Relaxed surfaces of CdSnBi2 (I-42d)

Miller indices refer to the conventional cell with roughly a = 6.8 Å, c = 13.5 Å. A slab's termination, or an adsorbate's site, needn't be the most stable one. Unless it was free, the lattice is the bulk crystal's, which may come from another functional.

A (305) slab (28 Bi, 14 Cd and 14 Sn atoms), relaxed in r2SCAN+rVV10 with the first 20 atoms held:
56
Lattice="6.7241 0 0 -3.362 26.0634 0 0 0 26.2568" pbc="T T F"
Cd 0 9.779 11.084
Bi 5.043 7.444 11.277
Sn 0 5.074 11.512
Bi 5.016 2.721 11.726
Sn 0 0.368 11.94
Bi 1.681 24.062 12.175
Cd 3.362 21.727 12.369
Bi 1.708 19.374 12.583
Cd 3.362 17.021 12.797
Bi 1.681 14.686 12.99
Sn 3.362 12.316 13.225
Bi 1.654 9.963 13.439
Sn 3.362 7.611 13.653
Bi 1.681 5.24 13.888
Cd 3.362 2.905 14.081
Bi 1.708 0.553 14.296
Cd 0 24.263 14.51
Bi -1.681 21.928 14.703
Sn 0 19.558 14.938
Bi -1.708 17.205 15.152
Bi 1.111 23.604 7.14
Bi 1.441 18.791 7.749
Bi 1.659 14.319 7.941
Cd 2.661 21.383 8.155
Cd 3.176 25.102 8.198
Bi 1.321 9.682 8.448
Bi 1.083 5.054 8.823
Sn 3.082 16.666 8.804
Sn 2.821 11.953 9.119
Bi 1.822 0.381 9.612
Cd 2.648 7.376 9.6
Cd 2.987 3.265 9.803
Sn -0.02 23.919 9.807
Bi -1.795 21.585 9.965
Sn -0.026 19.278 10.239
Cd 0.245 14.364 10.501
Bi -1.466 16.751 10.623
Bi 5.082 12.162 10.878
Sn -0.003 14.852 15.406
Bi 5.042 12.468 15.642
Bi 5.062 8.269 15.926
Cd 0.463 10.488 16.004
Bi 5.483 3.366 16.113
Cd 0.078 6.017 16.211
Sn 2.749 22.276 16.433
Sn -0.091 0.715 16.586
Cd 2.736 17.3 16.954
Bi 1.14 24.807 17.16
Cd 2.712 12.635 17.423
Bi 1.436 19.869 17.43
Sn 3.118 3.281 17.649
Sn 2.884 8.02 17.784
Bi 1.27 15.06 17.972
Bi 2.193 0.702 18.475
Bi 1.647 5.569 18.656
Bi 1.465 10.299 18.691
